Relaxed point defects in RbGaGe4Se10 (I-4)

Each is one defect in a periodic cell, named by the atoms that it adds and removes. Nearby atoms may have rearranged, and its site needn't be the most stable one. Unless it was free, the lattice is the bulk crystal's, which may come from another functional.

Se in place of one Rb atom (Ga3Ge12Rb2Se31, charge -2, atomic moments summing to 0.6 μB), loosely relaxed in r2SCAN+rVV10:
48
Lattice="4.2946 4.2946 7.7306 -8.5892 8.5892 0 -12.8838 -4.2946 7.7306" pbc="T T T"
Ge -10.246 7.748 1.229
Se -5.324 1.838 2.543
Se -11.969 6.844 2.509
Se -8.616 8.513 2.764
Ga -4.285 0.071 3.811
Se -12.821 4.246 4.831
Se -6.082 -1.077 4.985
Se -11.173 0.891 5.095
Se -2.569 1.155 5.056
Se -6.077 7.775 5.08
Se -4.905 4.256 5.243
Ge -13.591 5.92 6.316
Ge -12.161 2.579 6.352
Ge -3.727 2.585 6.515
Ge -5.233 6.195 6.58
Rb -8.48 -0.026 7.629
Se -13.948 1.655 7.646
Se -15.499 5.248 7.588
Se 1.71 5.161 7.58
Se -11.796 6.834 7.563
Se -5.257 10.219 7.608
Se -10.32 3.149 7.744
Se -18.799 3.306 7.718
Se -1.804 3.407 7.653
Se -3.336 6.999 7.742
Rb -0.037 8.507 7.687
Se -11.916 -1.701 7.752
Se -5.158 1.437 7.984
Se -7.164 6.089 8.047
Ge -6.033 3.616 8.865
Ge -11.233 4.995 8.948
Ge -14.61 3.512 8.957
Ge -19.818 5.004 9.033
Ge -2.737 5.086 9.044
Se -6.944 8.039 9.233
Se -16.212 2.49 10.316
Se -7.655 2.497 10.254
Se -18.175 6.101 10.286
Se -12.955 4.317 10.411
Se -9.738 6.056 10.365
Se -4.377 4.355 10.535
Ga -8.676 4.233 11.503
Ga -17.121 4.337 11.586
Se -8.336 0.114 12.571
Se -15.301 5.386 12.767
Se -10.429 3.267 12.853
Ge -9.304 1.637 14.082
Ge -16.392 6.983 14.116

Se in place of one Ga atom (Ga2Ge12Rb3Se31, charge +1), relaxed in r2SCAN+rVV10:
48
Lattice="4.2946 4.2946 7.7306 -8.5892 8.5892 0 -12.8838 -4.2946 7.7306" pbc="T T T"
Ge -10.179 7.992 1.424
Se -11.824 6.992 2.861
Se -8.481 8.668 2.882
Se -5.339 1.801 3.028
Se -4.266 0.05 4.306
Se -6.38 -1.388 4.822
Se -13.107 4.067 4.804
Se -2.048 1.465 5.025
Se -11.232 0.828 5.059
Se -3.81 4.586 5.087
Se -6.006 7.689 5.278
Ge -12.264 2.484 6.328
Ge -13.81 5.757 6.275
Ge -3.23 2.816 6.52
Ge -4.87 6.09 6.548
Se -10.378 3.255 7.543
Se -12.047 6.822 7.483
Rb -8.53 -0.033 7.605
Se -15.636 5.149 7.634
Se -6.788 5.208 7.63
Rb -8.65 8.454 7.589
Se -11.873 -1.663 7.673
Se -4.995 1.701 7.68
Se -13.907 1.581 7.791
Se -18.929 3.282 7.751
Se 1.706 5.397 7.844
Se -5.388 10.331 7.895
Se -1.489 3.427 8.02
Se -3.262 7.026 8.087
Ge -11.316 4.994 8.852
Ge -14.624 3.49 9.003
Ge -5.91 3.48 8.987
Ge -19.779 5.101 9.02
Ge -2.639 5.064 9.279
Se -9.627 5.983 10.122
Se -7.594 2.395 10.186
Se -16.291 2.509 10.304
Se -18.131 6.139 10.298
Se -12.968 4.383 10.421
Se -4.396 4.288 10.623
Ga -8.685 4.173 11.429
Ga -17.187 4.337 11.584
Se -8.731 -0.065 12.706
Se -10.473 3.178 12.713
Se -15.426 5.292 12.913
Ge -9.359 1.689 14.136
Ge -16.513 6.909 14.209
Rb -12.859 4.38 15.219

Rb in place of one Se atom (Ga3Ge12Rb4Se29, charge +1), relaxed in r2SCAN+rVV10:
48
Lattice="4.2946 4.2946 7.7306 -8.5892 8.5892 0 -12.8838 -4.2946 7.7306" pbc="T T T"
Ge -9.876 7.94 1.188
Se -5.063 1.801 2.662
Se -11.131 6.916 2.887
Ga -4.595 8.442 3.731
Ga -3.954 0.021 3.878
Rb 0.356 3.641 4.761
Se -12.721 4.174 4.861
Se -5.821 -1.016 4.981
Se -4.004 4.336 5.061
Se -11.18 0.736 5.21
Se -2.229 1.033 5.256
Se -6.156 7.478 5.262
Ge -13.53 5.87 6.295
Ge -12.149 2.481 6.41
Ge -4.952 5.931 6.528
Ge -3.364 2.617 6.55
Se -15.514 5.2 7.447
Se -11.971 -1.9 7.537
Se -5.482 10.299 7.52
Se -19.12 3.141 7.554
Se -13.97 1.594 7.662
Se -11.837 6.753 7.689
Se -5.089 1.636 7.832
Se -10.318 3.079 7.803
Se -6.811 5.143 7.766
Se 1.7 5.32 7.808
Se -1.536 3.305 7.913
Se -3.27 6.933 7.894
Rb -8.577 -0.21 7.983
Rb -8.488 8.523 8.339
Ge -20.392 4.697 8.839
Ge -14.7 3.493 8.882
Ge -11.281 4.877 9.018
Ge -5.815 3.492 9.137
Ge -2.498 5.083 9.189
Se -16.486 2.485 10.027
Se -7.472 2.401 10.377
Se -13.071 4.214 10.432
Se -9.718 5.952 10.385
Se -19.013 5.749 10.45
Se -4.188 4.313 10.646
Ga -8.639 4.156 11.544
Se -15.602 5.296 12.419
Se -8.886 -0.083 12.453
Se -10.566 3.171 12.637
Ge -16.615 6.804 13.867
Ge -9.492 1.626 13.989
Rb -13.001 4.331 15.081

Rb in place of one Se atom (Ga3Ge12Rb4Se29, charge -1), loosely relaxed in r2SCAN+rVV10:
48
Lattice="4.2946 4.2946 7.7306 -8.5892 8.5892 0 -12.8838 -4.2946 7.7306" pbc="T T T"
Ge -10.272 8.135 1.578
Ge -7.167 9 1.703
Se -5.575 1.695 2.458
Ga -4.51 -0.173 3.606
Se -4.439 4.222 4.669
Se -2.689 0.912 4.801
Se -13.039 4.172 4.786
Se -6.14 7.59 4.872
Se -11.149 0.947 4.95
Se -6.214 -1.091 5.054
Rb 1.026 2.696 5.222
Ge -3.747 2.505 6.153
Ge -5.184 5.901 6.155
Ge -12.203 2.559 6.296
Ge -13.641 5.906 6.303
Se -5.61 1.62 7.362
Se -3.361 6.772 7.432
Se -11.756 6.866 7.383
Se -10.279 3.241 7.502
Se -7.032 5.322 7.534
Se 1.435 5.29 7.547
Rb -8.931 -0.352 7.593
Se -1.919 3.008 7.593
Rb -17.171 0.09 7.726
Se -18.738 3.404 7.709
Se -15.462 5.233 7.664
Se -13.812 1.63 7.772
Se -5.246 10.465 7.838
Se -12.157 -1.8 8.1
Ge -6.165 3.452 8.756
Ge -2.764 4.9 8.767
Ge -11.14 5.059 8.79
Ge -14.47 3.554 9.012
Se -7.945 11.027 9.939
Se -7.713 2.387 10.145
Se -9.469 6.027 10.1
Rb -6.016 7.797 10.071
Se -4.487 4.217 10.239
Se -18.143 6.099 10.283
Se -16.032 2.53 10.392
Se -12.768 4.445 10.377
Ga -8.672 4.181 11.443
Ga -17.117 4.388 11.546
Se -8.579 0.061 12.769
Se -10.397 3.313 12.826
Se -15.38 5.275 12.93
Ge -9.437 1.701 14.28
Ge -16.325 6.976 14.265

Rb in place of one Se atom (Ga3Ge12Rb4Se29, charge -3), loosely relaxed in r2SCAN+rVV10:
48
Lattice="4.2946 4.2946 7.7306 -8.5892 8.5892 0 -12.8838 -4.2946 7.7306" pbc="T T T"
Rb -4.488 4.398 0.079
Ge -1.517 -0.247 1.681
Se -11.839 6.751 2.545
Se -5.322 1.63 2.805
Ga -4.23 -0.204 3.919
Ga -4.787 8.864 3.929
Se -3.553 3.918 4.798
Se -13.049 4.089 4.949
Se -6.776 8.14 4.887
Rb 0.784 2.861 5.039
Se -6.143 -1.147 5.097
Se -11.2 0.931 5.054
Se -2.385 0.483 5.339
Ge -4.657 6.011 5.785
Ge -13.723 5.821 6.414
Ge -3.325 2.333 6.452
Ge -12.323 2.439 6.463
Se -6.633 5.076 7.118
Se -18.653 3.586 7.311
Rb -8.752 -0.195 7.506
Se -5.25 1.514 7.632
Se 1.429 5.321 7.557
Se -2.942 6.609 7.565
Se -11.846 6.68 7.582
Se -10.466 3.027 7.823
Se -15.57 5.274 7.775
Se -12.149 -1.688 7.87
Se -14.074 1.621 7.885
Se -5.086 10.68 7.981
Se -1.626 2.807 8.066
Rb -7.409 8.155 8.37
Ge -5.946 3.519 8.714
Ge -11.35 4.89 9.035
Ge -2.49 4.857 9.022
Ge -14.789 3.515 9.172
Ge -19.973 4.813 9.172
Se -7.63 2.497 10.054
Se -18.184 6.281 10.063
Se -9.66 5.997 10.217
Se -4.407 4.305 10.34
Se -16.502 2.615 10.461
Se -13.049 4.312 10.575
Ga -8.633 4.184 11.449
Se -8.754 0.066 12.651
Se -10.449 3.318 12.721
Se -15.686 5.186 12.913
Ge -16.347 7.065 14.148
Ge -9.5 1.727 14.192

Rb in place of one Se atom (Ga3Ge12Rb4Se29, charge -2, atomic moments summing to 0.7 μB), relaxed in r2SCAN+rVV10:
48
Lattice="4.2946 4.2946 7.7306 -8.5892 8.5892 0 -12.8838 -4.2946 7.7306" pbc="T T T"
Rb -4.361 4.327 0.108
Ge -10.264 8.164 1.589
Ge -7.165 8.983 1.673
Se -5.506 1.685 2.565
Ga -4.453 -0.189 3.658
Se -4.419 4.127 4.521
Se -12.946 4.217 4.857
Se -6.158 7.57 4.934
Se -2.651 0.783 4.964
Se -11.114 0.976 4.979
Se -6.214 -1.08 5.071
Rb 0.997 2.487 5.301
Ge -3.734 2.543 6.095
Ge -5.117 5.846 6.235
Ge -12.187 2.553 6.347
Ge -13.635 5.949 6.339
Se -5.553 1.67 7.415
Se -1.928 3.16 7.526
Se 1.407 5.236 7.512
Se -11.77 6.862 7.491
Rb -8.895 -0.311 7.628
Se -10.286 3.225 7.594
Se -18.721 3.444 7.641
Se -7.182 5.294 7.567
Se -3.257 6.997 7.603
Se -13.895 1.656 7.732
Se -15.454 5.258 7.687
Se -5.203 10.485 7.874
Se -12.175 -1.814 8.081
Ge -6.189 3.526 8.759
Ge -2.724 5.041 8.782
Ge -11.165 5.041 8.885
Ge -14.531 3.54 9.039
Rb -6.008 7.738 9.995
Se -7.896 11.021 9.963
Se -7.662 2.41 10.22
Se -4.475 4.295 10.215
Se -9.568 6.047 10.255
Se -18.174 6.079 10.282
Se -16.096 2.51 10.403
Se -12.813 4.361 10.425
Ga -8.65 4.192 11.497
Ga -17.189 4.36 11.591
Se -8.651 0.028 12.755
Se -10.399 3.329 12.86
Se -15.391 5.294 12.884
Ge -16.323 6.977 14.242
Ge -9.464 1.677 14.272

Ga in place of one Se atom (Ga4Ge12Rb3Se29, charge +1), loosely relaxed in r2SCAN+rVV10:
48
Lattice="4.2946 4.2946 7.7306 -8.5892 8.5892 0 -12.8838 -4.2946 7.7306" pbc="T T T"
Se -2.381 1.468 0.458
Se -6.664 7.46 0.836
Ge -10.444 7.263 1.638
Se -5.21 1.629 2.366
Ga -1.038 0.89 2.452
Ga -4.466 -0.232 3.678
Se -4.338 4.225 4.6
Se -2.388 0.783 4.667
Se -12.687 4.287 5.022
Se -6.094 7.525 5.05
Se -10.938 0.999 5.182
Se -6.065 -0.99 5.258
Ge -3.435 2.621 6.046
Ge -4.988 5.845 6.24
Ge -12.025 2.593 6.527
Ge -13.577 5.909 6.48
Se -1.51 3.239 7.259
Se -3.161 6.784 7.432
Se -5.095 1.6 7.452
Se -5.746 10.193 7.53
Se -6.775 5.139 7.619
Rb -8.698 8.212 7.556
Se -11.609 -1.559 7.737
Se -15.481 5.185 7.695
Se -13.746 1.677 7.904
Se -10.189 3.283 7.867
Se -11.952 6.9 7.909
Rb -8.427 -0.041 7.998
Ge -2.494 4.905 8.708
Ge -5.753 3.413 8.888
Ge -14.476 3.588 9.129
Ge -11.152 5.029 9.156
Ge -20.141 5.368 9.422
Se -8.165 10.726 10.128
Se -7.329 2.446 10.331
Se -4.031 4.128 10.302
Se -16.217 2.662 10.376
Se -9.441 6.078 10.352
Se -12.852 4.351 10.656
Se -18.373 6.274 10.659
Ga -8.376 4.282 11.567
Ga -17.199 4.437 11.674
Se -10.221 3.364 12.826
Se -8.598 0.122 12.942
Se -15.49 5.47 13.051
Ge -9.221 1.905 14.341
Ge -16.652 6.984 14.427
Rb -12.756 4.688 15.155

Ga in place of one Se atom (Ga4Ge12Rb3Se29, charge -1), loosely relaxed in r2SCAN+rVV10:
48
Lattice="4.2946 4.2946 7.7306 -8.5892 8.5892 0 -12.8838 -4.2946 7.7306" pbc="T T T"
Ge -10.24 7.807 1.269
Se -11.899 6.782 2.552
Se -5.482 1.729 2.735
Se -8.597 8.479 2.819
Ga -4.33 -0.063 3.876
Se -4.089 4.399 4.888
Se -5.997 -1.319 5.031
Se -2.553 1.012 5.105
Se -5.969 7.798 5.122
Se -11.105 0.751 5.231
Se -12.108 4.232 5.391
Ge -4.954 6.082 6.314
Ge -3.644 2.634 6.392
Ge -13.4 5.851 6.515
Ge -11.745 2.32 6.968
Se -6.98 5.343 7.347
Rb -8.515 -0.464 7.415
Ga -9.578 3.668 7.515
Se -15.388 4.999 7.52
Se -5.501 1.752 7.605
Se -5.326 10.303 7.584
Se -13.921 1.493 7.726
Se 1.699 5.272 7.716
Se -3.244 6.925 7.734
Se -11.918 -1.716 7.788
Se -18.877 3.257 7.785
Se -1.858 3.188 7.87
Rb -8.829 8.471 7.994
Se -12.166 7.095 8.104
Ge -6.224 3.651 8.843
Ge -14.473 3.381 9.018
Ge -19.826 5.016 9.085
Ge -2.77 5.02 9.072
Ge -11.122 5.114 9.08
Se -8.126 2.816 9.962
Se -16.296 2.557 10.248
Se -18.225 6.176 10.336
Se -4.645 4.457 10.415
Se -12.895 4.199 10.531
Se -9.899 6.379 10.741
Ga -17.069 4.419 11.52
Ga -8.738 4.533 11.686
Se -8.45 0.107 12.624
Se -15.252 5.427 12.734
Se -10.468 3.244 12.824
Ge -9.338 1.69 14.127
Ge -16.392 6.963 14.091
Rb -12.859 4.258 15.392

Ga in place of one Se atom (Ga4Ge12Rb3Se29, charge -3), loosely relaxed in r2SCAN+rVV10:
48
Lattice="4.2946 4.2946 7.7306 -8.5892 8.5892 0 -12.8838 -4.2946 7.7306" pbc="T T T"
Ge -10.121 7.838 1.322
Se -4.916 1.799 2.511
Se -11.667 6.767 2.689
Se -8.432 8.548 2.803
Ga -4.205 -0.033 3.903
Se -6.01 -1.302 4.838
Se -11.369 0.533 4.922
Se -12.443 4.087 5.057
Se -4.515 4.296 5.152
Se -5.967 7.755 5.227
Se -2.553 1.041 5.283
Ge -13.472 5.79 6.296
Ge -11.847 2.257 6.644
Ge -3.703 2.621 6.641
Ge -5.057 6.079 6.611
Rb -8.367 -0.078 7.185
Ga -9.487 3.41 7.435
Se -14.107 1.552 7.529
Se -15.447 5.134 7.494
Se -18.832 3.346 7.649
Se -5.257 10.356 7.59
Se -11.805 -1.642 7.689
Rb -17.241 0.085 7.72
Se -3.087 6.94 7.67
Se -1.734 3.341 7.793
Se 1.806 5.325 7.831
Se -12.087 6.968 7.792
Se -5.352 1.871 8.097
Se -6.804 5.667 8.092
Rb -8.837 8.579 8.101
Ge -11.143 4.95 8.785
Ge -14.544 3.397 8.899
Ge -19.73 5.098 9.004
Ge -2.492 5.159 9.156
Ge -6.171 3.736 9.665
Se -8.969 2.372 9.761
Se -16.245 2.491 10.283
Se -12.894 4.168 10.346
Se -18.063 6.137 10.256
Se -9.956 6.175 10.483
Se -4.08 4.763 10.745
Ga -9.032 4.168 11.39
Ga -17.096 4.321 11.548
Se -8.511 0.18 12.55
Se -15.286 5.467 12.686
Se -10.648 3.283 13.018
Ge -16.393 7.052 14.019
Ge -9.333 1.747 14.134

Ga in place of one Se atom (Ga4Ge12Rb3Se29, charge -2, atomic moments summing to 0.6 μB), relaxed in r2SCAN+rVV10:
48
Lattice="4.2946 4.2946 7.7306 -8.5892 8.5892 0 -12.8838 -4.2946 7.7306" pbc="T T T"
Ge -10.111 7.832 1.32
Se -4.961 1.781 2.475
Se -11.676 6.76 2.67
Se -8.416 8.526 2.804
Ga -4.22 -0.039 3.857
Se -6.019 -1.326 4.817
Se -11.301 0.57 4.861
Se -12.302 4.156 5.057
Se -4.525 4.277 5.094
Se -5.954 7.755 5.197
Se -2.589 1.024 5.264
Ge -13.455 5.808 6.286
Ge -11.834 2.254 6.526
Ge -3.709 2.629 6.603
Ge -5.065 6.052 6.559
Rb -8.264 -0.161 7.316
Se -15.41 5.029 7.419
Se -13.901 1.526 7.646
Se -18.83 3.35 7.61
Se -5.257 10.337 7.595
Se -11.81 -1.66 7.7
Rb -17.241 0.11 7.722
Se -1.712 3.343 7.708
Se -3.147 6.948 7.669
Ga -9.907 3.357 7.803
Se -12.132 7.062 7.805
Se 1.802 5.335 7.859
Se -6.851 5.608 7.998
Rb -8.77 8.62 8.032
Se -5.352 1.869 8.085
Ge -14.494 3.41 8.929
Ge -11.236 5.151 8.928
Ge -19.721 5.073 8.999
Ge -2.503 5.134 9.077
Ge -6.146 3.755 9.598
Se -9.042 2.358 9.822
Se -18.022 6.096 10.219
Se -16.191 2.463 10.265
Se -12.928 4.286 10.423
Se -9.927 6.266 10.565
Se -4.07 4.674 10.685
Ga -9.038 4.215 11.426
Ga -17.064 4.298 11.536
Se -8.572 0.15 12.572
Se -15.266 5.461 12.673
Se -10.621 3.321 13.052
Ge -16.403 7.014 14.011
Ge -9.334 1.735 14.156

Ga in place of one Rb atom (Ga4Ge12Rb2Se30, charge +2), loosely relaxed in r2SCAN+rVV10:
48
Lattice="4.2946 4.2946 7.7306 -8.5892 8.5892 0 -12.8838 -4.2946 7.7306" pbc="T T T"
Ge -9.966 7.752 1.647
Se -5.238 1.789 2.628
Se -11.92 6.761 2.587
Se -8.212 8.129 3.057
Ga -4.438 -0.013 3.985
Se -13.049 4.038 4.832
Se -4.13 4.301 4.918
Se -6.167 -1.24 5.016
Se -2.51 0.881 5.089
Se -11.227 0.663 5.199
Se -5.961 7.742 5.287
Ge -3.598 2.525 6.315
Ge -12.154 2.474 6.354
Ge -13.626 5.753 6.351
Ge -5 5.934 6.434
Se -19.047 3.357 7.536
Se -11.818 6.764 7.487
Rb -8.52 -0.035 7.643
Se -10.268 3.192 7.583
Se -3.062 6.785 7.558
Se -5.675 10.365 7.64
Se -15.49 5.146 7.694
Se -6.874 5.327 7.726
Se -13.782 1.573 7.844
Se -5.165 1.678 7.85
Ga 0.529 3.174 7.944
Se -12.201 -1.747 8.014
Se -1.866 2.897 8.108
Se 1.762 5.311 8.148
Ge -11.163 4.965 8.887
Ge -14.491 3.479 9.052
Ge -6.017 3.567 9.06
Ge -19.81 4.968 9.084
Ge -2.646 5.104 9.134
Se -9.448 5.933 10.137
Se -18.076 6.015 10.205
Se -7.551 2.341 10.326
Se -16.148 2.41 10.331
Se -12.826 4.364 10.464
Se -4.375 4.457 10.553
Ga -8.691 4.133 11.51
Ga -17.134 4.211 11.516
Se -9.013 -0.041 12.604
Se -10.542 3.189 12.819
Se -15.44 5.351 12.792
Ge -16.622 6.938 14.001
Ge -9.433 1.652 14.153
Rb -12.826 4.649 15.205

Ga in place of one Rb atom (Ga4Ge12Rb2Se30, charge +3, atomic moments summing to 0.6 μB), loosely relaxed in r2SCAN+rVV10:
48
Lattice="4.2946 4.2946 7.7306 -8.5892 8.5892 0 -12.8838 -4.2946 7.7306" pbc="T T T"
Ge -9.977 7.782 1.638
Se -5.28 1.792 2.629
Se -11.932 6.789 2.568
Se -8.219 8.139 3.042
Ga -4.449 -0.005 3.967
Se -12.908 4.043 4.813
Se -4.233 4.271 4.949
Se -6.185 -1.256 4.983
Se -2.53 0.871 5.096
Se -11.162 0.682 5.211
Se -5.995 7.733 5.269
Ge -3.606 2.509 6.337
Ge -13.64 5.751 6.311
Ge -12.096 2.473 6.388
Ge -5.032 5.953 6.435
Se -11.795 6.745 7.423
Se -19.06 3.379 7.501
Rb -8.491 -0.125 7.635
Rb -17.145 0.351 7.56
Se -6.939 5.194 7.645
Se -3.125 6.788 7.584
Se -5.697 10.396 7.626
Se -10.22 3.191 7.65
Se -15.471 5.096 7.658
Se -13.733 1.59 7.859
Se -5.15 1.631 7.894
Ga 0.539 3.19 7.914
Se -12.195 -1.735 8.019
Se -1.868 2.903 8.099
Se 1.749 5.338 8.137
Ge -11.166 4.986 8.889
Ge -14.461 3.484 9.075
Ge -6.015 3.527 9.066
Ge -19.808 4.967 9.075
Ge -2.666 5.086 9.128
Se -9.355 5.961 10.106
Se -18.04 5.978 10.18
Se -7.658 2.382 10.28
Se -16.064 2.384 10.39
Se -12.806 4.425 10.486
Se -4.423 4.483 10.548
Ga -17.131 4.187 11.525
Ga -8.669 4.152 11.598
Se -9.036 -0.01 12.583
Se -15.463 5.336 12.818
Se -10.539 3.25 12.854
Ge -16.642 6.961 13.975
Ge -9.426 1.668 14.158

Ga in place of one Rb atom (Ga4Ge12Rb2Se30, charge +1, atomic moments summing to 0.6 μB), loosely relaxed in r2SCAN+rVV10:
48
Lattice="4.2946 4.2946 7.7306 -8.5892 8.5892 0 -12.8838 -4.2946 7.7306" pbc="T T T"
Ge -10.001 7.747 1.541
Se -11.936 6.763 2.464
Se -5.305 1.778 2.644
Se -8.323 8.297 3.013
Ga -4.373 -0.032 3.905
Se -13.001 4.067 4.835
Se -6.113 -1.213 5.017
Se -4.186 4.32 4.973
Se -2.539 0.928 5.13
Se -11.25 0.702 5.194
Se -5.949 7.756 5.29
Ge -13.592 5.78 6.348
Ge -12.169 2.49 6.376
Ge -3.663 2.538 6.398
Ge -5.029 5.962 6.473
Ga 0.543 2.883 7.53
Se -11.78 6.779 7.493
Rb -8.59 -0.103 7.633
Se -10.265 3.166 7.606
Se -18.889 3.394 7.576
Se -3.147 6.842 7.647
Se -5.389 1.669 7.745
Se -15.462 5.191 7.696
Se -5.326 10.261 7.718
Se -13.837 1.582 7.813
Se -6.911 5.381 7.773
Se -12.099 -1.736 7.946
Se 1.744 5.221 8.029
Se -1.99 2.964 8.138
Ge -11.168 4.96 8.882
Ge -14.492 3.493 9.039
Ge -6.061 3.563 9.044
Ge -19.781 4.985 9.086
Ge -2.716 5.093 9.143
Se -9.503 5.94 10.181
Se -7.614 2.368 10.325
Se -18.078 6.032 10.261
Se -16.121 2.444 10.36
Se -12.817 4.339 10.458
Se -4.435 4.411 10.574
Ga -8.731 4.136 11.543
Ga -17.091 4.247 11.575
Se -8.875 -0.049 12.655
Se -15.32 5.387 12.755
Se -10.541 3.179 12.873
Ge -16.458 6.939 14.057
Ge -9.41 1.632 14.187
Rb -12.882 4.489 15.361

Ge in place of one Se atom (Ga3Ge13Rb3Se29, charge -2), loosely relaxed in r2SCAN+rVV10:
48
Lattice="4.2946 4.2946 7.7306 -8.5892 8.5892 0 -12.8838 -4.2946 7.7306" pbc="T T T"
Rb -4.289 4.225 0.134
Ge -9.972 7.921 1.705
Se -11.857 6.839 2.674
Se -5.251 1.805 2.847
Ge -8.442 9.432 3.035
Ga -4.814 8.674 3.652
Ga -4.209 -0.014 3.997
Se -6.987 7.858 4.271
Se -3.769 4.189 4.956
Se -12.72 4.277 4.954
Se -6.066 -1.057 5.136
Se -11.161 1.026 5.118
Se -2.415 0.719 5.423
Ge -4.751 6.18 6.074
Ge -13.582 5.913 6.414
Ge -12.202 2.589 6.505
Ge -3.349 2.572 6.546
Se -11.654 -1.767 7.185
Se -18.901 3.234 7.471
Se -6.663 5.303 7.476
Rb -8.449 0.135 7.559
Se -15.48 5.294 7.671
Se -11.821 6.817 7.739
Se -2.971 6.76 7.721
Rb -8.322 8.466 7.75
Se -14.017 1.686 7.755
Se -5.214 1.736 7.795
Se -10.413 3.136 7.969
Se 1.88 5.392 8.023
Se -1.583 3.063 8.062
Se -5.217 10.262 8.076
Ge -19.803 5.109 8.792
Ge -5.935 3.674 8.982
Ge -14.724 3.538 9.087
Ge -11.338 4.992 9.158
Ge -2.479 5.003 9.153
Se -17.933 6.166 9.813
Se -16.445 2.525 10.288
Se -7.604 2.575 10.265
Se -9.724 6.095 10.439
Se -4.317 4.414 10.544
Se -13.096 4.351 10.606
Ga -8.658 4.27 11.601
Se -9.015 -0.248 12.657
Se -10.448 3.193 12.797
Se -15.907 4.981 12.911
Ge -9.37 1.582 14.124
Ge -16.608 6.812 14.178

Ge in place of one Se atom (Ga3Ge13Rb3Se29, charge -1, atomic moments summing to 0.6 μB), relaxed in r2SCAN+rVV10:
48
Lattice="4.2946 4.2946 7.7306 -8.5892 8.5892 0 -12.8838 -4.2946 7.7306" pbc="T T T"
Ge -9.959 7.801 1.703
Se -11.9 6.819 2.641
Se -5.321 1.815 2.7
Ge -8.329 9.049 3.171
Ga -4.274 0.008 3.899
Se -6.593 7.763 4.622
Se -12.719 4.268 4.915
Se -4.026 4.253 4.871
Se -6.083 -1.045 5.089
Se -11.164 0.978 5.131
Se -2.471 0.873 5.244
Ge -4.969 6.076 6.154
Ge -13.585 5.918 6.36
Ge -12.194 2.587 6.474
Ge -3.467 2.628 6.454
Se -11.64 -1.737 7.383
Rb -8.461 0.093 7.542
Se -6.844 5.285 7.504
Se -18.857 3.252 7.593
Se -15.485 5.26 7.597
Se -3.147 6.826 7.633
Se -13.986 1.668 7.733
Se -5.263 1.736 7.742
Se -11.853 6.846 7.711
Rb -0.024 8.526 7.745
Se -10.389 3.161 7.907
Se -1.65 3.181 7.878
Rb -8.46 8.524 7.858
Se -5.212 10.211 8.018
Se 1.98 5.402 8.166
Ge -19.732 5.106 8.929
Ge -14.662 3.547 9.028
Ge -5.984 3.64 8.974
Ge -2.591 5.039 9.048
Ge -11.319 5.003 9.102
Se -17.898 6.204 9.953
Se -16.359 2.547 10.274
Se -7.632 2.555 10.264
Se -9.719 6.07 10.429
Se -4.364 4.429 10.495
Se -13.057 4.359 10.561
Ga -17.432 4.414 11.435
Ga -8.674 4.251 11.624
Se -8.926 -0.19 12.736
Se -10.434 3.169 12.865
Se -15.682 5.078 12.948
Ge -9.315 1.607 14.221
Ge -16.529 6.845 14.225

Ge in place of one Rb atom (Ga3Ge13Rb2Se30, charge +1), loosely relaxed in r2SCAN+rVV10:
48
Lattice="4.2946 4.2946 7.7306 -8.5892 8.5892 0 -12.8838 -4.2946 7.7306" pbc="T T T"
Ge -10.319 7.986 1.368
Se -5.144 1.882 2.609
Se -11.955 6.848 2.683
Se -8.651 8.676 2.845
Ga -4.428 8.374 3.772
Ga -4.482 0.079 4.035
Se -13.072 4.145 4.905
Se -4.282 4.219 5
Se -11.128 0.854 5.148
Se -6.162 7.464 5.148
Se -6.192 -1.121 5.16
Se -2.51 0.842 5.191
Ge -12.13 2.56 6.385
Ge -3.428 2.577 6.438
Ge -13.637 5.848 6.445
Ge -5.009 5.926 6.479
Se -1.405 3.579 7.429
Se -11.794 -1.812 7.501
Se -10.241 3.271 7.623
Se -11.798 6.813 7.57
Se -3.122 6.927 7.589
Se -5.744 10.314 7.747
Rb -8.454 0.076 7.817
Se -19.263 3.015 7.793
Se -15.498 5.218 7.781
Se -13.746 1.612 7.856
Se -6.783 5.295 7.903
Se 1.679 5.501 7.857
Se -4.917 1.643 7.997
Ge -8.576 10.13 8.245
Ge -19.92 4.981 8.954
Ge -11.174 4.999 8.962
Ge -14.505 3.497 9.083
Ge -5.798 3.542 9.139
Ge -2.507 5.191 9.054
Se -18.176 5.899 10.177
Se -9.438 5.977 10.173
Se -16.13 2.354 10.335
Se -7.361 2.399 10.442
Se -12.85 4.387 10.519
Se -4.08 4.372 10.56
Ga -8.583 4.198 11.524
Se -8.968 -0.121 12.574
Se -10.435 3.19 12.701
Se -15.627 5.185 12.838
Ge -16.737 6.837 14.027
Ge -9.4 1.637 14.089
Rb -12.746 4.578 15.106

Ge in place of one Ga atom (Ga2Ge13Rb3Se30, charge -1), relaxed in r2SCAN+rVV10:
48
Lattice="4.2946 4.2946 7.7306 -8.5892 8.5892 0 -12.8838 -4.2946 7.7306" pbc="T T T"
Rb -4.391 4.167 0.287
Ge -10.232 7.93 1.463
Se -11.892 6.992 2.772
Se -8.497 8.665 2.875
Se -5.409 1.893 3.06
Ge -4.258 0.077 4.469
Se -6.528 -1.498 4.771
Se -13.257 3.985 4.795
Se -11.265 0.824 4.993
Se -1.945 1.538 5.048
Se -3.877 4.594 5.092
Se -6.028 7.705 5.255
Ge -13.912 5.763 6.206
Ge -12.344 2.437 6.292
Ge -3.177 2.832 6.496
Ge -4.923 6.094 6.552
Se -12.011 6.784 7.308
Rb -8.5 -0.067 7.356
Se -10.425 3.189 7.475
Se -5.037 1.711 7.566
Se -6.853 5.227 7.626
Se -11.823 -1.667 7.716
Se -15.623 5.136 7.712
Rb -8.57 8.793 7.734
Se -13.951 1.539 7.816
Se -18.834 3.297 7.787
Se 1.768 5.346 7.773
Se -5.264 10.343 7.88
Se -1.536 3.523 8.051
Se -3.416 7.045 8.134
Ge -11.314 5.004 8.729
Ge -5.919 3.464 8.913
Ge -14.593 3.481 9.029
Ge -19.747 5.082 9.072
Ge -2.636 5.15 9.377
Se -9.609 5.963 10.012
Se -7.648 2.374 10.07
Se -18.104 6.146 10.346
Se -16.194 2.514 10.416
Se -12.885 4.385 10.379
Se -4.434 4.206 10.593
Ga -8.698 4.148 11.344
Ga -17.148 4.353 11.651
Se -8.513 -0.008 12.706
Se -10.436 3.191 12.725
Se -15.337 5.288 12.934
Ge -9.292 1.699 14.128
Ge -16.412 6.919 14.231
